Relaxed surfaces of ZrSc4N4 (R-3m)

Miller indices refer to the conventional cell with roughly a = 3.2 Å, c = 39.4 Å. A slab's termination, or an adsorbate's site, needn't be the most stable one. Unless it was free, the lattice is the bulk crystal's, which may come from another functional.

A (0001) slab (4 N, 4 Sc and 1 Zr atoms), relaxed in r2SCAN:
9
Lattice="3.2139 0 0 -1.6069 2.7833 0 0 0 25.189" pbc="T T F"
Sc 0 0 7.474
N 0 1.856 8.645
Sc 1.607 0.928 9.973
N 0 0 11.297
Zr 0 1.856 12.594
N 1.607 0.928 13.892
Sc 0 0 15.216
N 0 1.856 16.544
Sc 1.607 0.928 17.715

A (1 0 -1 10) slab (20 N, 20 Sc and 5 Zr atoms), relaxed in r2SCAN:
45
Lattice="3.2139 0 0 0 16.0886 0 0 0 24.2838" pbc="T T F"
Sc 0 6.683 7.502
N 1.607 1.599 7.621
Sc 0 2.987 7.644
N 1.607 8.054 7.601
N 1.607 11.288 7.62
N 1.607 14.465 7.632
Sc 0 9.747 7.706
Zr 0 12.85 7.745
Sc 0 16.02 7.703
N 0 3.231 9.785
Sc 1.607 8.157 9.811
N 0 16.081 9.842
Sc 1.607 1.583 9.901
Sc 1.607 4.694 9.903
N 0 9.659 9.883
Sc 1.607 11.257 9.923
N 0 12.863 9.874
Zr 1.607 14.479 9.941
Zr 0 0 12.142
N 1.607 1.624 12.099
Sc 0 3.211 12.137
N 1.607 4.849 12.068
Sc 0 9.765 12.083
Sc 0 12.878 12.147
Sc 0 6.324 12.2
N 1.607 11.239 12.215
N 1.607 14.465 12.185
Zr 1.607 1.61 14.343
N 0 0.008 14.442
N 0 3.226 14.41
Sc 1.607 4.832 14.361
N 0 6.43 14.401
Sc 1.607 11.394 14.381
Sc 1.607 14.506 14.383
Sc 1.607 7.932 14.473
N 0 12.857 14.499
Zr 0 3.239 16.539
Sc 0 0.069 16.581
Sc 0 6.342 16.578
Sc 0 13.102 16.64
N 1.607 1.623 16.651
N 1.607 4.801 16.664
N 1.607 8.035 16.683
N 1.607 14.489 16.663
Sc 0 9.406 16.782

A (10-17) slab (20 N, 20 Sc and 5 Zr atoms), relaxed in r2SCAN:
45
Lattice="3.2139 0 0 -1.6069 14.661 0 0 0 27.1222" pbc="T T F"
Sc 0 7.413 7.529
N 1.607 8.745 7.824
Sc 0 10.351 8.204
N 1.607 11.882 8.364
Zr 0 13.394 8.719
N 0 0.328 8.861
Sc 1.607 1.859 9.158
N 0 3.473 9.34
Sc 1.607 4.868 9.468
Sc 1.607 8.416 10.025
N 0 9.906 10.34
Sc 1.607 11.479 10.623
N 0 13.069 10.824
Zr 1.607 14.654 11.137
N 1.607 1.585 11.29
Sc 0 3.158 11.569
N 1.607 4.798 11.727
Sc 0 6.194 12.087
Sc 0 9.662 12.524
N 1.607 11.101 12.87
Sc 0 12.733 13.071
N 1.607 14.285 13.357
Zr 1.607 1.233 13.561
N 0 2.842 13.765
Sc 1.607 4.394 14.052
N 0 6.026 14.252
Sc 1.607 7.465 14.598
Sc 1.607 10.933 15.035
N 0 12.329 15.396
Sc 1.607 13.969 15.553
N 1.607 0.881 15.832
Zr 0 2.473 15.985
N 1.607 4.058 16.298
Sc 0 5.648 16.499
N 1.607 7.22 16.782
Sc 0 8.711 17.097
Sc 0 12.259 17.654
N 1.607 13.654 17.782
Sc 1.607 0.607 17.965
N 0 2.137 18.261
Zr 1.607 3.733 18.403
N 0 5.245 18.758
Sc 1.607 6.776 18.919
N 0 8.382 19.298
Sc 1.607 9.714 19.593

A (10-14) slab (16 N, 16 Sc and 4 Zr atoms), relaxed in r2SCAN:
36
Lattice="3.2139 0 0 0 13.658 0 0 0 27.4102" pbc="T T F"
Sc 0 7.535 8.289
N 1.607 8.804 8.587
Sc 0 10.391 9.098
N 1.607 11.862 9.395
Zr 0 13.326 9.893
N 1.607 1.211 10.203
Sc 0 2.668 10.662
Sc 1.607 8.37 10.81
N 1.607 4.203 11.027
N 0 9.777 11.205
Sc 0 5.55 11.307
Sc 1.607 11.281 11.633
N 0 12.794 11.966
Zr 1.607 0.653 12.441
N 0 2.185 12.767
Sc 1.607 3.676 13.213
Sc 0 9.345 13.413
N 0 5.219 13.564
N 1.607 10.708 13.847
Sc 1.607 6.582 13.998
Sc 0 12.251 14.197
N 1.607 0.083 14.643
Zr 0 1.616 14.969
N 1.607 3.133 15.444
Sc 0 4.645 15.777
Sc 1.607 10.377 16.104
N 1.607 6.15 16.205
N 0 11.724 16.383
Sc 0 7.557 16.6
Sc 1.607 13.259 16.748
N 0 1.058 17.207
Zr 1.607 2.601 17.518
N 0 4.065 18.016
Sc 1.607 5.536 18.312
N 0 7.123 18.823
Sc 1.607 8.392 19.121
